Relaxed structures from a DFT study of one N2 molecule in amorphous Si4O5N2

They can include metastable forms, forms that only their symmetry keeps from distorting, and reference structures, such as a clean host or a free molecule. Many lattices were held, and may come from another functional. Learned potentials proposed many of the starting structures, and made any amorphous part.

A cell of the film with one added N2 (22 N, 50 O and 40 Si atoms), relaxed in r2SCAN+rVV10:
112
Lattice="11.4349 -0.0912 0.0639 -0.0918 11.4043 0.1485 0.0654 0.1486 11.1513" pbc="T T T"
O 7.422 5.522 0.279
Si 4.649 2.614 0.388
Si 1.954 7.76 0.425
Si 1.444 10.505 0.458
O 6.211 3.079 0.582
O 0.424 7.319 0.613
Si 7.655 2.35 0.738
N 3.487 3.808 0.914
O 9.14 7.469 0.864
N 2.949 6.513 1.039
N 7.165 0.729 1.081
O 11.002 2.22 1.133
N 2.425 9.288 1.125
O 7.64 9.539 1.201
N 9.708 11.21 1.164
N 4.29 1.185 1.294
O 10.176 5.153 1.257
N 5.589 7.318 1.325
Si 10.508 6.754 1.371
O 0.81 11.378 1.64
Si 5.669 0.29 1.81
Si 10.999 0.742 1.84
Si 8.168 10.942 1.818
Si 6.443 8.71 1.923
O 8.446 3.069 1.962
N 5.259 9.982 2.018
Si 4.166 6.835 2.223
Si 9.236 4.409 2.363
Si 3.608 9.628 2.4
Si 3.265 4.062 2.647
Si 3.358 1.222 2.771
O 8.091 5.451 2.869
O 10.817 7.102 2.949
O 1.799 1.583 3.033
O 1.688 4.381 3.003
O 3.722 8.145 3.118
N 4.305 5.377 3.159
O 7.29 8.118 3.216
O 3.193 10.98 3.251
O 5.762 0.794 3.39
O 10.812 0.892 3.446
O 3.844 2.713 3.378
O 10.35 4.042 3.483
O 7.98 11.052 3.495
Si 7.742 6.699 3.837
Si 0.415 4.248 4.021
Si 0.712 1.437 4.207
Si 7.056 0.519 4.349
Si 10.761 6.871 4.53
Si 5.198 5.247 4.631
O 7.761 1.965 4.725
O 6.431 6.303 4.725
O 0.574 2.89 4.905
O 5.895 3.806 4.917
N 9.092 6.688 4.907
N 0.323 5.612 5.047
O 1.184 0.386 5.308
O -0.022 8.177 5.32
Si 7.173 3.156 5.669
O 4.178 5.589 5.843
N 6.282 11.324 5.994
O 8.215 4.339 6.086
Si 8.714 5.855 6.333
Si 0.431 5.582 6.741
Si 0.436 8.376 6.875
O 1.43 9.629 6.89
Si 0.845 11.138 6.893
O 6.707 2.423 7.044
Si 5.87 1.035 7.17
O 10.234 5.771 7.168
O 8.348 10.019 7.21
Si 6.759 10.22 7.268
O 10.692 11.056 7.285
Si 4.446 5.619 7.441
O 4.35 1.531 7.541
N 1.118 6.937 7.51
N 8.225 6.943 7.512
O 6.146 8.737 7.539
O 0.926 4.313 7.57
O 5.947 6.024 7.794
O 1.67 0.479 7.927
N 10.495 8.494 7.924
O 4.073 4.143 7.968
Si 9.715 10.001 8.031
O 3.628 6.833 8.111
Si 6.767 7.366 8.236
Si 9.724 7.014 8.349
O 6.295 11.331 8.413
Si 3.835 2.677 8.6
Si 2.202 6.842 8.852
N 2.195 2.638 9.167
Si 1.262 4.051 9.168
N 4.067 9.945 9.192
Si 1.437 1.129 9.377
O 9.387 10.392 9.591
N 2.156 5.374 9.81
N 9.81 6.376 9.815
O 4.701 2.493 9.945
N 7.03 7.502 9.93
O 2.162 8.039 9.937
N 11.21 1.058 9.982
O 11.284 3.715 9.989
N 4.636 9.637 10.095
O 2.332 0.249 10.42
O 4.854 5.719 10.517
O 8.895 2.53 10.709
Si 10.54 2.485 10.723
Si 8.522 6.785 10.729
Si 10.392 10.978 10.713
O 0.218 10.034 10.799
Si 3.342 5.37 11.099
Si 6.136 6.554 11.08

A cell of the film with one added N2 (22 N, 50 O and 40 Si atoms), relaxed in r2SCAN+rVV10:
112
Lattice="11.4349 -0.0912 0.0639 -0.0918 11.4043 0.1485 0.0654 0.1486 11.1513" pbc="T T T"
O 7.429 5.519 0.286
Si 4.663 2.62 0.378
Si 1.975 7.771 0.413
Si 1.48 10.51 0.417
O 6.225 3.076 0.581
O 0.443 7.323 0.6
Si 7.671 2.354 0.749
N 3.497 3.812 0.908
O 9.161 7.463 0.86
N 2.959 6.521 1.037
N 7.192 0.733 1.097
O 11.015 2.24 1.145
N 2.448 9.298 1.109
O 7.67 9.543 1.215
N 9.736 11.206 1.182
N 4.307 1.188 1.281
O 10.204 5.152 1.268
N 5.601 7.323 1.321
O 0.956 0.026 1.428
Si 10.532 6.755 1.372
Si 5.686 0.291 1.799
Si 11.036 0.751 1.827
Si 8.193 10.946 1.84
Si 6.462 8.713 1.917
O 8.458 3.075 1.973
N 5.273 9.984 1.98
Si 4.175 6.843 2.217
Si 9.256 4.412 2.37
Si 3.625 9.634 2.383
Si 3.273 4.064 2.64
Si 3.382 1.222 2.764
O 8.108 5.458 2.862
O 1.825 1.577 3.038
O 1.697 4.379 3.006
O 10.838 7.105 2.953
N 4.307 5.387 3.148
O 3.738 8.156 3.111
O 7.297 8.12 3.216
O 3.214 10.98 3.241
O 5.76 0.774 3.39
O 10.838 0.884 3.431
O 3.863 2.718 3.364
O 10.361 4.04 3.497
O 7.985 11.049 3.516
Si 7.751 6.7 3.833
Si 0.429 4.245 4.032
Si 0.73 1.429 4.202
Si 7.044 0.503 4.366
Si 10.771 6.87 4.536
Si 5.196 5.255 4.617
O 7.737 1.954 4.746
O 6.437 6.301 4.715
O 0.597 2.879 4.904
O 5.868 3.801 4.88
N 9.099 6.682 4.906
N 0.334 5.611 5.056
O 1.171 0.346 5.283
O -0.022 8.178 5.333
Si 7.122 3.153 5.664
O 4.185 5.596 5.834
N 6.258 11.309 6.011
O 8.149 4.351 6.079
Si 8.696 5.849 6.327
Si 0.427 5.58 6.752
Si 0.418 8.376 6.895
O 1.421 9.626 6.933
Si 0.816 11.126 6.877
O 6.616 2.424 7.029
Si 5.801 1.018 7.17
O 10.22 5.754 7.164
O 10.661 11 7.245
N 9.913 2.596 7.328
O 8.285 10.012 7.284
Si 6.692 10.203 7.306
Si 4.439 5.615 7.433
O 4.284 1.526 7.535
N 1.098 6.94 7.531
N 8.207 6.936 7.508
O 0.958 4.325 7.578
O 6.091 8.712 7.564
N 9.26 1.811 7.769
O 5.939 6.003 7.814
O 1.601 0.552 7.875
N 10.465 8.479 7.93
O 4.05 4.143 7.955
Si 9.684 9.984 8.046
O 3.619 6.832 8.086
Si 6.751 7.353 8.245
Si 9.707 6.993 8.348
O 6.156 11.297 8.431
Si 3.822 2.684 8.602
Si 2.209 6.854 8.851
N 2.197 2.646 9.198
Si 1.27 4.063 9.178
Si 1.439 1.133 9.362
O 9.402 10.396 9.608
N 2.159 5.39 9.818
N 9.803 6.346 9.81
O 4.717 2.513 9.932
N 7.036 7.501 9.936
O 2.215 8.064 9.928
N 11.23 1.058 10.011
O 11.286 3.72 9.987
O 2.367 0.197 10.327
O 4.862 5.72 10.516
O 8.912 2.535 10.721
Si 10.557 2.492 10.736
Si 8.53 6.776 10.734
Si 10.41 10.974 10.728
O 0.234 10.026 10.801
Si 3.35 5.377 11.099
Si 6.145 6.551 11.082

A cell of the film with one added N2 (22 N, 50 O and 40 Si atoms), relaxed in r2SCAN+rVV10:
112
Lattice="11.4349 -0.0912 0.0639 -0.0918 11.4043 0.1485 0.0654 0.1486 11.1513" pbc="T T T"
O 7.434 5.508 0.297
Si 4.664 2.618 0.389
Si 1.978 7.772 0.411
Si 1.472 10.516 0.379
O 6.224 3.079 0.594
O 0.445 7.331 0.604
Si 7.671 2.355 0.745
N 3.496 3.809 0.916
O 9.16 7.464 0.867
N 2.96 6.517 1.035
N 7.195 0.734 1.105
O 11.009 2.263 1.095
N 2.441 9.311 1.085
O 7.678 9.542 1.229
N 9.736 11.22 1.171
N 4.309 1.184 1.29
O 10.213 5.163 1.275
N 5.607 7.317 1.323
O 0.972 0.076 1.371
Si 10.536 6.766 1.381
Si 5.69 0.288 1.808
Si 11.04 0.781 1.785
Si 8.201 10.949 1.845
Si 6.465 8.71 1.921
O 8.472 3.078 1.96
N 5.275 9.98 1.974
Si 4.18 6.834 2.214
Si 9.263 4.414 2.368
Si 3.62 9.636 2.352
Si 3.28 4.06 2.649
Si 3.377 1.217 2.767
O 8.112 5.455 2.869
O 1.705 4.374 3.021
O 10.841 7.123 2.961
O 1.825 1.572 3.056
O 3.721 8.156 3.074
N 4.322 5.379 3.156
O 7.288 8.112 3.227
O 3.204 10.973 3.22
O 5.768 0.756 3.404
O 10.823 0.92 3.383
O 3.868 2.711 3.369
O 10.367 4.044 3.497
O 7.998 11.041 3.52
Si 7.753 6.694 3.843
Si 0.431 4.245 4.04
Si 0.7 1.429 4.19
Si 7.062 0.496 4.373
Si 10.775 6.879 4.543
Si 5.213 5.231 4.629
O 7.763 1.943 4.745
O 6.448 6.286 4.735
O 0.58 2.874 4.911
O 5.91 3.789 4.91
N 9.104 6.678 4.913
N 0.341 5.619 5.057
O 1.072 0.302 5.25
O -0.025 8.185 5.353
Si 7.171 3.133 5.685
N 3.958 8.717 5.748
O 4.188 5.548 5.84
N 3.757 9.803 5.876
N 6.289 11.313 6.026
O 8.218 4.315 6.097
Si 8.713 5.835 6.334
Si 0.438 5.594 6.752
Si 0.388 8.386 6.923
Si 0.742 11.167 6.88
O 1.336 9.67 7.008
O 6.685 2.401 7.058
Si 5.827 1.019 7.184
O 10.234 5.761 7.172
O 8.276 9.988 7.285
Si 6.691 10.195 7.32
O 10.599 11.063 7.304
Si 4.441 5.601 7.437
O 4.312 1.539 7.539
N 8.206 6.914 7.513
N 1.098 6.956 7.538
O 0.963 4.327 7.564
O 6.096 8.705 7.593
O 1.574 0.653 7.802
O 5.938 5.994 7.817
O 4.054 4.139 7.983
N 10.439 8.485 7.951
O 3.618 6.819 8.086
Si 9.658 9.989 8.071
Si 6.755 7.338 8.254
Si 9.698 6.988 8.36
O 6.157 11.287 8.445
Si 3.828 2.677 8.618
Si 2.211 6.853 8.854
N 2.2 2.653 9.217
Si 1.269 4.066 9.169
Si 1.418 1.147 9.323
O 9.357 10.393 9.629
N 2.153 5.391 9.821
N 9.806 6.34 9.82
O 4.721 2.498 9.946
O 11.266 3.726 9.94
N 7.041 7.487 9.944
O 2.22 8.065 9.926
N 11.206 1.06 9.972
O 2.344 0.168 10.248
O 4.864 5.71 10.523
O 8.89 2.534 10.696
Si 10.535 2.5 10.69
Si 8.534 6.769 10.745
Si 10.392 10.98 10.719
O 0.211 10.028 10.793
Si 3.348 5.371 11.1
Si 6.149 6.539 11.089

A cell of the film with one added N2 (22 N, 50 O and 40 Si atoms), relaxed in r2SCAN+rVV10:
112
Lattice="11.4349 -0.0912 0.0639 -0.0918 11.4043 0.1485 0.0654 0.1486 11.1513" pbc="T T T"
O 7.435 5.555 0.297
Si 4.663 2.608 0.385
Si 1.978 7.764 0.41
Si 1.481 10.502 0.433
O 6.229 3.057 0.601
O 0.444 7.318 0.588
Si 7.673 2.329 0.786
N 3.498 3.806 0.906
O 9.166 7.485 0.872
N 2.954 6.51 1.037
N 7.187 0.713 1.115
N 2.451 9.286 1.112
O 11.039 2.209 1.17
O 7.652 9.529 1.2
N 9.737 11.183 1.192
N 4.301 1.181 1.292
O 10.188 5.158 1.252
N 5.587 7.326 1.313
Si 10.534 6.757 1.364
O 0.856 11.387 1.614
Si 5.676 0.281 1.811
Si 8.189 10.92 1.839
Si 11.034 0.721 1.853
Si 6.447 8.709 1.916
O 8.453 3.081 1.995
N 5.262 9.978 1.991
Si 4.17 6.836 2.216
Si 9.251 4.423 2.367
Si 3.617 9.624 2.393
Si 3.274 4.06 2.638
Si 3.37 1.216 2.771
O 8.105 5.468 2.862
O 10.852 7.095 2.944
O 1.813 1.574 3.048
O 1.7 4.379 3.01
N 4.317 5.377 3.14
O 3.732 8.144 3.117
O 7.279 8.121 3.216
O 3.205 10.972 3.249
O 5.759 0.769 3.396
O 3.855 2.712 3.367
O 10.831 0.862 3.456
O 10.365 4.057 3.485
O 7.981 11.01 3.514
Si 7.747 6.707 3.833
Si 0.428 4.251 4.03
Si 0.721 1.432 4.217
Si 7.052 0.484 4.356
Si 10.775 6.873 4.528
Si 5.211 5.235 4.605
O 7.774 1.928 4.706
O 6.439 6.297 4.721
O 5.909 3.789 4.842
O 0.577 2.887 4.907
N 9.101 6.701 4.897
N 0.331 5.613 5.059
O 1.179 0.372 5.313
O -0.011 8.182 5.317
Si 7.17 3.136 5.614
O 4.182 5.544 5.817
O 8.204 4.336 6.012
N 6.253 11.305 5.996
Si 8.7 5.85 6.31
Si 0.414 5.585 6.756
Si 0.413 8.384 6.881
O 1.405 9.638 6.925
Si 0.817 11.146 6.902
O 6.658 2.405 6.974
Si 5.806 1.029 7.144
O 10.213 5.774 7.159
O 8.291 10.048 7.28
Si 6.697 10.222 7.299
O 10.662 11.068 7.288
Si 4.427 5.615 7.415
O 4.3 1.556 7.518
N 1.081 6.947 7.534
N 8.198 6.936 7.493
O 0.905 4.318 7.592
O 6.095 8.738 7.558
O 5.918 6.05 7.763
O 1.645 0.519 7.911
N 10.454 8.507 7.9
O 4.064 4.154 7.98
Si 9.688 10.016 8.047
O 3.596 6.829 8.056
Si 6.745 7.373 8.227
Si 9.698 7.022 8.331
O 6.163 11.323 8.419
Si 3.826 2.689 8.607
N 8.276 4.025 8.748
Si 2.2 6.854 8.847
N 7.223 4.054 9.104
N 2.194 2.65 9.192
Si 1.255 4.06 9.188
Si 1.451 1.131 9.38
O 9.398 10.396 9.616
N 2.154 5.39 9.813
N 9.806 6.414 9.809
O 4.706 2.487 9.943
N 7.025 7.508 9.921
O 2.225 8.061 9.926
N 11.235 1.051 10.013
O 11.288 3.715 10.027
O 2.372 0.219 10.373
O 4.859 5.723 10.51
Si 8.528 6.82 10.737
Si 10.414 10.967 10.734
O 8.934 2.463 10.785
Si 10.574 2.47 10.765
O 0.243 10.025 10.796
Si 3.349 5.371 11.094
Si 6.139 6.56 11.075

A cell of the film with one added N2 (22 N, 50 O and 40 Si atoms), relaxed in r2SCAN+rVV10:
112
Lattice="11.4349 -0.0912 0.0639 -0.0918 11.4043 0.1485 0.0654 0.1486 11.1513" pbc="T T T"
O 7.506 5.507 0.278
Si 4.729 2.619 0.379
Si 2.049 7.778 0.403
Si 1.537 10.522 0.362
O 6.288 3.081 0.587
O 0.516 7.336 0.599
Si 7.738 2.362 0.735
N 3.563 3.811 0.906
O 9.229 7.466 0.856
N 3.032 6.521 1.022
N 7.265 0.739 1.094
O 11.075 2.276 1.077
N 2.508 9.32 1.074
O 7.752 9.546 1.22
N 9.805 11.228 1.163
O 1.046 0.096 1.349
N 4.375 1.184 1.278
O 10.285 5.169 1.268
N 5.684 7.316 1.307
Si 10.605 6.773 1.373
Si 5.76 0.292 1.792
Si 11.11 0.794 1.767
Si 8.27 10.955 1.838
O 8.542 3.083 1.949
Si 6.537 8.713 1.907
N 5.347 9.985 1.954
Si 4.257 6.833 2.195
Si 3.693 9.641 2.338
Si 9.334 4.419 2.359
Si 3.35 4.063 2.639
Si 3.454 1.216 2.764
O 8.181 5.46 2.856
O 1.776 4.376 3.014
O 10.909 7.134 2.954
O 3.803 8.158 3.048
O 1.901 1.568 3.057
N 4.393 5.381 3.145
O 7.354 8.115 3.217
O 3.282 10.97 3.223
O 5.833 0.762 3.388
O 10.891 0.937 3.364
O 3.941 2.714 3.358
O 10.437 4.052 3.49
O 8.061 11.044 3.512
Si 7.824 6.698 3.832
Si 0.501 4.253 4.033
Si 0.765 1.436 4.178
Si 7.121 0.497 4.364
Si 10.845 6.889 4.537
Si 5.285 5.231 4.618
O 7.827 1.942 4.739
O 6.518 6.288 4.725
O 0.649 2.879 4.903
O 5.976 3.788 4.904
N 9.173 6.678 4.903
N 0.414 5.629 5.048
O 1.116 0.299 5.236
O 0.038 8.195 5.351
Si 7.236 3.131 5.681
N 3.324 8.382 5.68
O 4.266 5.557 5.832
N 4.047 9.221 5.768
N 6.342 11.317 6.013
O 8.285 4.313 6.089
Si 8.78 5.833 6.322
Si 0.507 5.605 6.744
Si 0.451 8.399 6.921
Si 0.779 11.182 6.872
O 1.387 9.693 7.019
O 6.746 2.398 7.053
Si 5.885 1.016 7.174
O 10.301 5.763 7.16
O 8.318 9.981 7.284
Si 6.73 10.184 7.298
O 10.637 11.073 7.294
Si 4.508 5.595 7.433
O 4.37 1.538 7.529
N 8.27 6.911 7.5
N 1.152 6.966 7.544
O 1.039 4.336 7.551
O 6.144 8.687 7.567
O 1.615 0.687 7.777
O 6.005 5.984 7.818
N 10.493 8.494 7.94
O 4.115 4.134 7.969
O 3.682 6.812 8.078
Si 9.703 9.993 8.063
Si 6.819 7.334 8.241
Si 9.763 6.991 8.347
O 6.198 11.272 8.43
Si 3.89 2.675 8.61
Si 2.274 6.856 8.849
N 2.264 2.657 9.214
Si 1.335 4.07 9.158
Si 1.476 1.153 9.308
O 9.415 10.397 9.623
N 2.218 5.394 9.814
N 9.877 6.344 9.807
O 4.788 2.498 9.936
O 11.327 3.73 9.919
N 7.111 7.49 9.929
O 2.291 8.069 9.919
N 11.266 1.063 9.961
O 2.403 0.161 10.216
O 4.933 5.709 10.511
O 8.953 2.542 10.682
Si 10.597 2.507 10.673
Si 8.605 6.771 10.731
Si 10.453 10.984 10.71
O 0.271 10.031 10.788
Si 3.416 5.372 11.089
Si 6.221 6.538 11.073

A cell of the film with one added N2 (22 N, 50 O and 40 Si atoms), relaxed in r2SCAN+rVV10:
112
Lattice="11.4349 -0.0912 0.0639 -0.0918 11.4043 0.1485 0.0654 0.1486 11.1513" pbc="T T T"
O 7.382 5.512 0.318
Si 4.602 2.617 0.41
Si 1.407 10.513 0.405
Si 1.922 7.769 0.462
O 6.159 3.091 0.622
O 0.391 7.318 0.64
Si 7.604 2.359 0.738
O 9.114 7.435 0.934
N 3.445 3.807 0.953
N 7.107 0.734 1.065
O 10.952 2.293 1.067
N 2.91 6.517 1.084
N 2.374 9.313 1.139
O 7.631 9.538 1.246
N 9.657 11.269 1.155
N 4.235 1.173 1.291
O 10.158 5.114 1.271
O 0.913 0.119 1.361
Si 10.494 6.712 1.409
N 5.559 7.311 1.36
Si 5.619 0.279 1.793
Si 10.977 0.819 1.765
Si 8.121 10.974 1.819
O 8.42 3.041 1.969
Si 6.425 8.702 1.953
N 5.225 9.969 1.997
Si 4.134 6.833 2.259
Si 9.228 4.369 2.384
Si 3.57 9.627 2.404
Si 3.239 4.052 2.686
Si 3.364 1.207 2.809
O 8.086 5.418 2.898
O 10.834 6.98 2.999
O 1.807 1.553 3.084
O 1.664 4.348 3.061
O 3.685 8.152 3.136
N 4.274 5.375 3.197
O 7.271 8.09 3.243
O 3.172 10.962 3.276
O 5.663 0.78 3.39
O 10.777 0.991 3.36
O 3.842 2.708 3.399
O 10.336 3.997 3.509
N 10.452 9.67 3.524
O 7.869 11.093 3.487
Si 7.729 6.666 3.862
Si 0.392 4.191 4.076
Si 0.663 1.404 4.19
Si 6.946 0.512 4.373
N 9.836 9.72 4.449
Si 10.756 6.782 4.585
Si 5.16 5.244 4.673
O 7.656 1.947 4.765
O 6.42 6.271 4.753
N 9.075 6.642 4.946
O 0.552 2.826 4.951
O 5.817 3.795 5.004
N 0.294 5.535 5.114
O 0.996 0.243 5.228
O 0.015 8.053 5.395
Si 7.094 3.126 5.739
O 4.141 5.622 5.874
N 6.18 11.293 6.021
O 8.157 4.296 6.143
Si 8.666 5.813 6.372
Si 0.394 5.561 6.804
Si 0.7 11.134 6.875
Si 0.378 8.35 6.953
O 1.325 9.643 6.992
O 6.634 2.364 7.103
Si 5.755 0.993 7.206
O 10.186 5.735 7.219
O 8.206 9.983 7.293
Si 6.614 10.165 7.307
O 10.557 11.035 7.302
Si 4.389 5.607 7.474
N 8.159 6.901 7.544
O 4.248 1.527 7.565
O 0.941 4.295 7.596
N 1.051 6.92 7.604
O 6.029 8.669 7.571
O 1.519 0.647 7.787
O 5.892 5.971 7.864
N 10.397 8.475 7.937
O 3.988 4.132 7.978
O 3.576 6.82 8.143
Si 9.601 9.972 8.062
Si 6.703 7.327 8.278
Si 9.657 6.987 8.383
O 6.083 11.245 8.446
Si 3.773 2.676 8.637
Si 2.167 6.837 8.91
N 2.15 2.63 9.247
Si 1.227 4.048 9.203
Si 1.361 1.124 9.317
O 9.309 10.375 9.624
O 11.199 3.728 9.925
N 2.108 5.371 9.867
N 9.765 6.379 9.859
N 11.145 1.054 9.96
O 4.673 2.516 9.963
N 6.986 7.495 9.97
O 2.169 8.054 9.977
O 2.272 0.124 10.235
O 4.808 5.714 10.559
O 8.819 2.546 10.683
Si 10.465 2.502 10.668
Si 10.33 10.981 10.719
Si 8.484 6.78 10.782
O 0.135 10.021 10.84
Si 3.298 5.369 11.147
Si 6.096 6.542 11.117
